Relaxed point defects in Y2Si2O7 (P-1)

Each is one defect in a periodic cell, named by the atoms that it adds and removes. Nearby atoms may have rearranged, and its site needn't be the most stable one. Unless it was free, the lattice is the bulk crystal's, which may come from another functional.

V in place of one Y atom (O56Si16VY15, charge +2), loosely relaxed in r2SCAN:
88
Lattice="-6.3989 -6.6304 -0.0028 -6.8168 6.6374 0.0143 0.2058 0.9297 -11.9933" pbc="T T T"
O -4.857 1.442 -11.956
O -6.323 -1.358 -11.008
O -6.552 5.243 -11.004
O -1.874 2.761 -10.855
O -8.468 2.761 -10.807
Y -10.799 -0.359 -10.731
Y -4.177 -0.324 -10.667
Y -5.965 -3.582 -10.617
Si -7.404 -0.172 -10.603
Y -6.138 2.991 -10.573
Si -7.6 6.458 -10.625
O -3.964 -2.6 -10.508
O -4.173 4.065 -10.433
O -6.162 -5.768 -9.902
Si -9.753 2.963 -9.861
O -8.698 -0.675 -9.799
O -2.042 -0.629 -9.755
Si -3.12 2.987 -9.85
O -6.494 0.861 -9.742
O -10.582 1.617 -9.446
O -3.998 1.676 -9.439
O -5.829 -3.209 -8.312
O -8.953 -3.143 -8.31
O -4.469 -0.776 -8.324
O -9.299 3.482 -8.306
O -6.078 3.457 -8.173
O -11.075 -0.799 -8.105
Y -12.29 1.201 -7.775
Y -5.697 1.216 -7.717
Y -8.793 -0.892 -7.645
Y -2.224 -0.927 -7.581
Si -5.413 -1.863 -7.526
O -1.359 1.176 -7.524
O -8.092 1.223 -7.377
Si -5.661 4.761 -7.322
Si -9.081 2.427 -7.054
Si -2.348 2.359 -7.108
O -6.639 -0.921 -7.008
O -6.861 5.753 -6.804
O -3.762 1.767 -6.572
O -10.456 1.825 -6.338
O -4.485 -2.281 -6.236
O -8.377 3.469 -5.998
O -8.008 -3.422 -5.909
O -4.867 4.296 -5.938
O -9.1 -0.945 -5.408
O -2.644 -0.67 -5.364
Si -4.004 -1.445 -4.924
O -6.506 1.865 -4.857
O -5.803 -4.554 -4.834
Si -10.484 -1.455 -4.81
O -5.05 -0.285 -4.563
Si -7.748 2.882 -4.6
Si -7.257 -3.765 -4.494
O -11.355 -0.068 -4.529
V -10.873 1.667 -4.39
Y -4.215 1.792 -4.368
Y -0.782 -0.352 -4.252
Y -7.297 -0.278 -4.287
O -9.003 1.835 -4.115
O -3.801 -2.603 -3.767
O -1.784 1.722 -3.775
O -6.956 -2.429 -3.676
O -7.311 4.123 -3.685
O -4.063 4.085 -3.58
O -2.446 -0.746 -2.553
O -11.113 1.702 -2.632
O -9.217 -0.629 -2.484
O -6.581 6.529 -2.264
Si -3.298 -2.106 -2.194
O -6.577 0.052 -2.239
O -4.359 1.586 -2.215
Si -9.911 -2.039 -2.029
O -9.098 3.412 -1.59
O -8.81 -3.105 -1.508
Si -12.171 1.058 -1.501
Y -6.809 -2.069 -1.371
Si -5.636 1.059 -1.374
Y -7.083 4.447 -1.351
O -4.555 -1.92 -1.205
Y -2.301 1.255 -1.206
Y -8.944 1.217 -1.066
O -6.454 -4.488 -0.994
O -4.77 4.678 -1.021
O -6.717 2.219 -0.921
O -11.213 0.698 -0.245
O -8.1 -0.583 -0.053
O -1.48 -0.589 -0.095

V in place of one Y atom (O56Si16VY15, atomic moments summing to 1.9 μB), loosely relaxed in r2SCAN:
88
Lattice="-6.3989 -6.6304 -0.0028 -6.8168 6.6374 0.0143 0.2058 0.9297 -11.9933" pbc="T T T"
O -4.904 1.439 -11.959
O -6.339 -1.344 -11.019
O -6.551 5.279 -11.004
O -8.446 2.795 -10.796
O -1.842 2.793 -10.846
Y -10.821 -0.307 -10.713
Y -4.202 -0.318 -10.671
Y -5.931 -3.62 -10.639
Si -7.413 -0.151 -10.614
Si -0.792 -0.161 -10.598
Y -6.158 3.001 -10.604
O -3.955 -2.58 -10.473
O -4.173 4.075 -10.468
Si -3.115 3.001 -9.882
O -6.188 -5.771 -9.815
O -8.698 -0.649 -9.788
Si -9.725 2.984 -9.844
O -2.053 -0.64 -9.729
O -6.482 0.865 -9.747
O -3.975 1.677 -9.474
O -10.566 1.646 -9.417
O -5.833 -3.2 -8.272
O -8.985 -3.134 -8.317
O -4.505 -0.762 -8.316
O -9.264 3.498 -8.273
O -11.092 -0.787 -8.165
O -6.067 3.453 -8.224
Y -12.282 1.231 -7.663
Y -5.729 1.235 -7.698
Y -8.826 -0.875 -7.62
Y -2.254 -0.899 -7.557
Si -5.412 -1.857 -7.488
O -1.363 1.196 -7.506
O -8.062 1.225 -7.414
Si -5.648 4.756 -7.37
Si -2.388 2.358 -7.123
Si -9.061 2.414 -7.027
O -6.645 -0.937 -6.939
O -6.869 5.712 -6.843
O -3.777 1.679 -6.628
O -10.42 1.775 -6.379
O -4.427 -2.254 -6.227
O -4.784 4.284 -6.041
O -8.171 -3.416 -5.871
O -8.367 3.39 -5.912
O -9.125 -0.88 -5.404
O -2.573 -0.684 -5.327
O -5.99 -4.706 -4.977
O -6.349 1.88 -4.993
Si -3.931 -1.461 -4.881
Si -10.523 -1.433 -4.836
Si -7.292 -3.811 -4.523
O -4.989 -0.325 -4.494
O -11.468 -0.174 -4.51
Si -7.615 2.832 -4.549
V -10.831 1.763 -4.353
Y -4.133 1.767 -4.387
Y -7.285 -0.257 -4.32
Y -0.608 -0.288 -4.313
O -8.658 1.738 -3.873
O -3.75 -2.666 -3.758
O -6.942 -2.466 -3.718
O -1.838 1.718 -3.738
O -7.177 4.131 -3.693
O -4.023 4.048 -3.638
O -2.467 -0.775 -2.534
O -9.107 -0.728 -2.514
O -11.001 1.625 -2.44
Si -3.303 -2.129 -2.167
O -6.602 0.099 -2.24
O -4.33 1.564 -2.221
O -6.735 6.649 -2.208
Si -9.909 -2.081 -2.08
O -8.836 -3.142 -1.496
Si -12.183 1.098 -1.457
O -9.074 3.453 -1.509
Y -6.855 -2.066 -1.4
Si -5.619 1.079 -1.387
Y -7.093 4.525 -1.368
Y -8.842 1.218 -1.318
Y -2.193 1.22 -1.312
O -4.589 -1.931 -1.221
O -4.778 4.729 -1.1
O -6.452 -4.389 -1
O -6.684 2.267 -0.959
O -8.117 -0.541 -0.054
O -11.491 0.64 -0.065
O -1.522 -0.563 -0.039

V in place of one Y atom (O56Si16VY15, charge -2, atomic moments summing to 3.3 μB), loosely relaxed in r2SCAN:
88
Lattice="-6.3989 -6.6304 -0.0028 -6.8168 6.6374 0.0143 0.2058 0.9297 -11.9933" pbc="T T T"
O -4.785 1.489 -11.976
O -11.577 1.449 -11.901
O -6.341 -1.348 -11.033
O -6.561 5.285 -11.01
O -8.221 -3.794 -10.82
O -8.396 2.846 -10.755
Y -10.857 -0.28 -10.666
Y -4.199 -0.32 -10.702
Y -5.929 -3.651 -10.611
Si -7.408 -0.152 -10.628
Si -0.816 -0.169 -10.579
Y -6.132 2.996 -10.62
O -3.949 -2.578 -10.474
O -4.168 4.091 -10.488
Si -3.111 3.031 -9.877
O -6.248 -5.789 -9.753
O -8.686 -0.623 -9.773
O -6.446 0.864 -9.792
Si -9.698 3.014 -9.831
O -2.082 -0.677 -9.729
O -10.531 1.661 -9.466
O -3.95 1.69 -9.486
O -5.87 -3.191 -8.276
O -9.052 -3.067 -8.297
O -4.573 -0.769 -8.309
O -6.062 3.435 -8.258
O -11.172 -0.785 -8.248
O -9.268 3.534 -8.244
Y -5.774 1.237 -7.685
Y -2.337 -0.827 -7.559
Y -8.967 -0.708 -7.589
O -1.459 1.244 -7.586
Y -12.356 1.255 -7.593
Si -5.471 -1.861 -7.466
O -8.011 1.288 -7.465
Si -5.691 4.758 -7.419
Si -2.481 2.381 -7.148
Si -9.091 2.401 -7.022
O -6.725 -0.964 -6.92
O -6.945 5.663 -6.897
O -3.828 1.594 -6.696
O -10.405 1.6 -6.606
O -4.474 -2.254 -6.205
O -4.761 4.342 -6.111
O -8.456 -3.469 -5.772
O -8.464 3.289 -5.801
O -6.235 -4.728 -5.478
O -9.162 -0.812 -5.369
O -2.577 -0.729 -5.315
O -6.238 1.973 -5.203
Si -3.955 -1.463 -4.857
Si -10.574 -1.388 -4.848
Si -7.311 -3.868 -4.594
O -4.978 -0.27 -4.539
O -11.606 -0.232 -4.497
Y -4.062 1.826 -4.461
Si -7.495 2.815 -4.544
Y -7.256 -0.276 -4.33
Y -0.614 -0.283 -4.285
V -11.346 1.86 -4.111
O -6.938 -2.493 -3.83
O -3.844 -2.601 -3.666
O -8.226 1.676 -3.657
O -1.806 1.679 -3.714
O -7.09 4.148 -3.718
O -4.024 4.075 -3.66
O -8.947 -0.811 -2.534
O -2.466 -0.76 -2.518
O -4.287 1.576 -2.29
O -6.464 0.011 -2.22
Si -9.866 -2.088 -2.109
Si -3.287 -2.112 -2.12
O -10.813 1.47 -2.115
O -6.773 6.649 -2.142
O -8.827 -3.176 -1.51
Y -8.72 1.223 -1.451
O -9.013 3.487 -1.512
Y -6.842 -2.108 -1.428
Si -12.18 1.076 -1.382
Si -5.535 1.07 -1.414
Y -7.05 4.544 -1.367
Y -2.146 1.202 -1.33
O -11.121 -1.858 -1.129
O -4.539 -1.93 -1.119
O -6.44 -4.366 -0.978
O -6.6 2.261 -0.981
O -8.098 -0.526 -0.066
O -1.577 -0.573 -0.007

V in place of one Y atom (O56Si16VY15, charge -4, atomic moments summing to 2 μB), loosely relaxed in r2SCAN:
88
Lattice="-6.3989 -6.6304 -0.0028 -6.8168 6.6374 0.0143 0.2058 0.9297 -11.9933" pbc="T T T"
O -1.561 0.317 -11.937
O -6.562 5.293 -11.056
O -6.303 -1.303 -10.984
O -8.147 -3.744 -10.769
Y -10.834 -0.23 -10.752
Y -5.835 -3.63 -10.651
Y -4.116 -0.293 -10.731
O -8.34 2.898 -10.728
Si -0.827 -0.185 -10.59
Si -7.39 -0.125 -10.583
Y -6.074 2.989 -10.633
O -3.887 -2.537 -10.467
O -4.12 4.125 -10.493
O -6.177 -5.781 -9.898
Si -3.062 3.065 -9.861
Si -9.649 3.04 -9.821
O -2.027 -0.718 -9.675
O -8.668 -0.614 -9.737
O -6.472 0.925 -9.749
O -3.919 1.715 -9.558
O -10.503 1.685 -9.531
O -4.595 -0.729 -8.385
O -5.818 -3.195 -8.283
O -9.052 -3.051 -8.26
O -11.138 -0.782 -8.272
O -5.957 3.386 -8.293
O -9.254 3.519 -8.222
O -1.49 1.266 -7.795
Y -8.95 -0.765 -7.57
Y -12.411 1.205 -7.613
Y -5.777 1.242 -7.635
Si -5.433 -1.845 -7.507
Y -2.352 -0.796 -7.521
Si -5.664 4.74 -7.474
O -8.053 1.266 -7.408
Si -2.399 2.38 -7.111
O -6.995 5.562 -7.109
Si -9.12 2.403 -6.979
O -6.689 -0.97 -6.928
O -3.78 1.582 -6.719
O -10.473 1.667 -6.556
O -4.305 -2.133 -6.32
O -4.775 4.394 -6.118
O -8.468 3.281 -5.765
O -8.33 -3.571 -5.723
O -6.385 -5.353 -5.645
O -9.163 -0.826 -5.363
O -2.561 -0.627 -5.262
O -6.201 1.994 -5.24
Si -3.922 -1.432 -4.874
Si -10.565 -1.406 -4.812
O -4.991 -0.285 -4.552
Y -3.887 1.792 -4.464
Si -7.455 2.793 -4.536
Si -6.972 -3.876 -4.362
O -11.549 -0.27 -4.339
Y -7.253 -0.328 -4.308
V -11.595 1.889 -4.296
Y -0.583 -0.206 -4.177
O -3.823 -2.595 -3.719
O -4.011 4.023 -3.656
O -7.078 4.117 -3.687
O -7.243 -2.381 -3.57
O -8.18 1.65 -3.643
O -1.818 1.72 -3.593
O -2.511 -0.776 -2.481
O -9.14 -0.759 -2.441
O -10.862 1.616 -2.342
O -4.338 1.562 -2.31
O -6.518 -0.012 -2.203
Si -9.945 -2.115 -2.08
Si -3.341 -2.135 -2.146
O -6.827 6.61 -1.967
Si -5.372 -5.459 -1.55
O -9.081 3.464 -1.506
O -8.92 -3.164 -1.399
Y -6.916 -2.095 -1.386
Si -5.585 1.06 -1.437
Y -8.845 1.215 -1.435
Y -7.116 4.488 -1.39
Y -2.168 1.21 -1.333
O -4.596 -1.962 -1.15
O -4.829 4.701 -1.119
O -6.652 2.234 -0.983
O -6.47 -4.347 -0.941
O -11.532 0.683 -0.073
O -8.133 -0.516 -0.011
O -5.017 0.552 -0.01

V in place of one Y atom (O56Si16VY15, charge -3, atomic moments summing to 2.6 μB), relaxed in r2SCAN:
88
Lattice="-6.3989 -6.6304 -0.0028 -6.8168 6.6374 0.0143 0.2058 0.9297 -11.9933" pbc="T T T"
O -11.464 1.509 -11.97
O -4.81 1.484 -11.979
O -6.343 -1.346 -11.014
O -6.565 5.269 -11.03
O -8.2 -3.796 -10.746
Y -10.85 -0.272 -10.694
Y -4.223 -0.306 -10.695
O -8.382 2.87 -10.743
Y -5.916 -3.645 -10.616
Si -0.809 -0.174 -10.61
Si -7.405 -0.145 -10.613
Y -6.109 2.986 -10.622
O -3.943 -2.558 -10.466
O -4.149 4.099 -10.466
O -6.195 -5.809 -9.821
O -2.082 -0.664 -9.763
O -8.688 -0.605 -9.761
O -6.431 0.861 -9.777
Si -9.689 3.031 -9.829
Si -3.096 3.048 -9.817
O -10.517 1.672 -9.49
O -3.969 1.709 -9.475
O -5.862 -3.188 -8.287
O -11.163 -0.789 -8.259
O -4.559 -0.764 -8.29
O -6.017 3.416 -8.268
O -9.05 -3.033 -8.241
O -9.262 3.551 -8.239
Y -5.719 1.251 -7.657
O -1.467 1.274 -7.74
Y -2.32 -0.765 -7.586
Y -8.968 -0.66 -7.575
Y -12.366 1.228 -7.618
Si -5.48 -1.861 -7.467
O -7.967 1.32 -7.477
Si -5.676 4.747 -7.433
Si -2.365 2.421 -7.084
Si -9.069 2.409 -7.03
O -6.966 5.62 -6.978
O -6.72 -0.943 -6.934
O -10.37 1.562 -6.651
O -3.745 1.638 -6.662
O -4.508 -2.284 -6.199
O -4.774 4.367 -6.099
O -8.471 3.27 -5.783
O -8.229 -3.499 -5.733
O -6.326 -5.113 -5.608
O -9.17 -0.808 -5.369
O -2.577 -0.76 -5.347
O -6.218 1.982 -5.208
Si -3.958 -1.474 -4.873
Si -10.571 -1.385 -4.823
O -4.966 -0.268 -4.557
Si -7.48 2.8 -4.539
Si -7.031 -3.937 -4.394
O -11.588 -0.244 -4.415
Y -3.989 1.829 -4.441
Y -7.255 -0.297 -4.333
Y -0.623 -0.275 -4.296
V -11.508 1.889 -4.202
O -3.847 -2.608 -3.684
O -7.145 -2.379 -3.707
O -1.831 1.653 -3.674
O -7.092 4.135 -3.71
O -4.025 4.058 -3.652
O -8.219 1.669 -3.645
O -9.088 -0.754 -2.481
O -2.488 -0.777 -2.517
O -4.315 1.568 -2.283
O -6.495 0.005 -2.216
O -10.884 1.581 -2.227
Si -9.913 -2.091 -2.088
Si -3.318 -2.126 -2.132
O -6.778 6.645 -2.129
O -8.87 -3.162 -1.466
O -9.046 3.482 -1.503
Y -6.87 -2.107 -1.44
Si -12.191 1.113 -1.428
Si -5.569 1.064 -1.417
Y -8.786 1.228 -1.444
Y -2.157 1.202 -1.37
Y -7.079 4.53 -1.389
O -4.565 -1.936 -1.127
O -4.784 4.723 -1.111
O -6.633 2.25 -0.981
O -6.471 -4.375 -0.948
O -1.566 -0.561 -0.029
O -8.101 -0.518 -0.049

V in place of one Y atom (O56Si16VY15, charge -1, atomic moments summing to 2.7 μB), loosely relaxed in r2SCAN:
88
Lattice="-6.3989 -6.6304 -0.0028 -6.8168 6.6374 0.0143 0.2058 0.9297 -11.9933" pbc="T T T"
O -4.892 1.458 -11.957
O -11.459 1.506 -11.946
O -6.342 -1.339 -11.023
O -6.555 5.287 -10.999
O -8.443 2.811 -10.807
O -1.841 2.809 -10.837
Y -10.842 -0.293 -10.669
Y -4.203 -0.328 -10.694
Y -5.941 -3.639 -10.611
Si -0.799 -0.158 -10.574
Si -7.419 -0.147 -10.629
Y -6.167 3.002 -10.62
O -3.963 -2.587 -10.471
O -4.182 4.074 -10.479
Si -3.124 3.006 -9.887
O -6.216 -5.783 -9.75
O -8.695 -0.646 -9.787
O -6.488 0.874 -9.765
Si -9.717 2.988 -9.847
O -2.071 -0.652 -9.728
O -3.967 1.671 -9.483
O -10.544 1.646 -9.419
O -5.85 -3.202 -8.254
O -9.014 -3.12 -8.319
O -4.537 -0.765 -8.328
O -9.234 3.512 -8.283
O -11.113 -0.793 -8.188
O -6.067 3.441 -8.25
Y -5.75 1.23 -7.703
Y -2.284 -0.892 -7.55
Y -8.863 -0.835 -7.609
Y -12.308 1.243 -7.579
Si -5.423 -1.859 -7.477
O -1.406 1.203 -7.508
O -8.036 1.235 -7.429
Si -5.66 4.744 -7.393
Si -2.435 2.361 -7.135
Si -9.063 2.408 -7.041
O -6.665 -0.953 -6.922
O -6.894 5.683 -6.871
O -3.811 1.651 -6.652
O -10.419 1.742 -6.488
O -4.404 -2.235 -6.234
O -4.771 4.267 -6.082
O -8.281 -3.416 -5.854
O -8.384 3.355 -5.887
O -9.146 -0.866 -5.4
O -2.567 -0.676 -5.315
O -6.08 -4.74 -5.141
O -6.314 1.892 -5.032
Si -3.923 -1.459 -4.868
Si -10.548 -1.447 -4.853
Si -7.308 -3.827 -4.571
O -4.987 -0.319 -4.504
O -11.533 -0.246 -4.515
Si -7.578 2.826 -4.538
Y -4.108 1.761 -4.404
Y -7.285 -0.262 -4.324
Y -0.588 -0.277 -4.311
V -10.815 1.775 -4.334
O -6.916 -2.494 -3.758
O -8.539 1.726 -3.787
O -3.748 -2.627 -3.719
O -1.825 1.717 -3.729
O -4.008 4.034 -3.653
O -7.147 4.138 -3.698
O -9.024 -0.769 -2.544
O -2.451 -0.754 -2.511
O -10.923 1.583 -2.264
O -6.553 0.083 -2.242
O -4.303 1.562 -2.233
O -6.755 6.697 -2.192
Si -9.885 -2.083 -2.102
Si -3.285 -2.111 -2.145
O -8.828 -3.149 -1.498
O -9.036 3.488 -1.493
Y -6.848 -2.074 -1.409
Si -12.177 1.105 -1.398
Si -5.59 1.085 -1.395
Y -8.809 1.238 -1.395
Y -7.071 4.562 -1.372
Y -2.152 1.221 -1.325
O -4.562 -1.911 -1.182
O -11.151 -1.865 -1.131
O -6.447 -4.358 -0.98
O -6.649 2.284 -0.981
O -8.117 -0.53 -0.068
O -1.52 -0.547 -0.013

V in place of one Y atom (O56Si16VY15, charge +1, atomic moments summing to 1 μB), loosely relaxed in r2SCAN:
88
Lattice="-6.3989 -6.6304 -0.0028 -6.8168 6.6374 0.0143 0.2058 0.9297 -11.9933" pbc="T T T"
O -4.947 1.442 -11.895
O -1.822 0.528 -11.844
O -6.537 5.543 -11.186
O -6.244 -1.333 -10.929
Y -10.691 -0.372 -10.815
Y -3.972 -0.248 -10.794
O -8.551 2.896 -10.849
Si -0.81 0.035 -10.673
Y -6.236 3.044 -10.623
O -7.946 -3.428 -10.491
V -6.148 -3.288 -10.504
O -4.272 -2.874 -10.49
Si -7.35 -0.141 -10.546
O -4.14 4.001 -10.516
O -6.22 -5.394 -10.098
Si -9.83 2.872 -9.871
O -8.617 -0.73 -9.752
Si -3.043 3.095 -9.766
O -1.852 -0.697 -9.679
O -6.492 0.962 -9.723
O -3.622 1.613 -9.541
O -10.4 1.436 -9.397
O -5.898 -3.151 -8.428
O -11.237 -0.806 -8.322
O -4.535 -0.762 -8.35
O -6.085 3.416 -8.275
O -9.382 3.532 -8.339
O -9.128 -3.019 -8.188
Y -12.344 1.239 -7.877
Si -5.482 -1.841 -7.55
Y -2.322 -0.761 -7.588
Y -9.007 -0.685 -7.607
Y -5.803 1.223 -7.628
O -8.049 1.305 -7.467
O -1.371 1.316 -7.547
Si -5.721 4.748 -7.438
Si -9.139 2.425 -7.138
Si -2.446 2.409 -7.086
O -6.74 -0.951 -7.017
O -6.948 5.679 -6.893
O -10.479 1.625 -6.671
O -3.786 1.604 -6.648
O -4.548 -2.305 -6.241
O -4.781 4.315 -6.137
O -8.319 -3.408 -5.769
O -8.594 3.28 -5.844
O -9.25 -0.74 -5.35
O -2.632 -0.701 -5.343
O -6.347 1.889 -5.157
O -6.121 -4.767 -5.053
Si -4.003 -1.467 -4.924
Si -10.594 -1.491 -4.843
O -5.06 -0.324 -4.561
Si -7.597 2.791 -4.597
Si -7.346 -3.845 -4.508
O -11.623 -0.358 -4.375
Y -10.76 1.735 -4.404
Y -4.139 1.715 -4.404
Y -7.327 -0.312 -4.257
Y -0.671 -0.302 -4.283
O -8.499 1.697 -3.765
O -7.136 4.105 -3.78
O -3.792 -2.581 -3.725
O -6.946 -2.527 -3.673
O -1.863 1.674 -3.691
O -3.949 3.97 -3.686
O -9.099 -0.757 -2.494
O -2.336 -0.809 -2.544
O -11.116 1.802 -2.287
Si -3.249 -2.116 -2.16
O -6.512 -0.005 -2.221
O -4.309 1.499 -2.21
Si -9.849 -2.154 -2.117
O -6.772 6.713 -1.955
O -8.739 -3.18 -1.498
O -9.028 3.454 -1.517
Y -7.002 4.418 -1.491
Si -5.605 1.034 -1.361
Y -2.135 1.182 -1.413
Y -6.773 -2.069 -1.332
O -4.492 -1.879 -1.155
Si -12.089 1.085 -1.229
Y -8.963 1.196 -1.209
O -4.748 4.557 -1.172
O -6.682 2.225 -0.961
O -6.328 -4.486 -0.496
O -11.007 0.472 -0.19
O -8.057 -0.583 -0.005
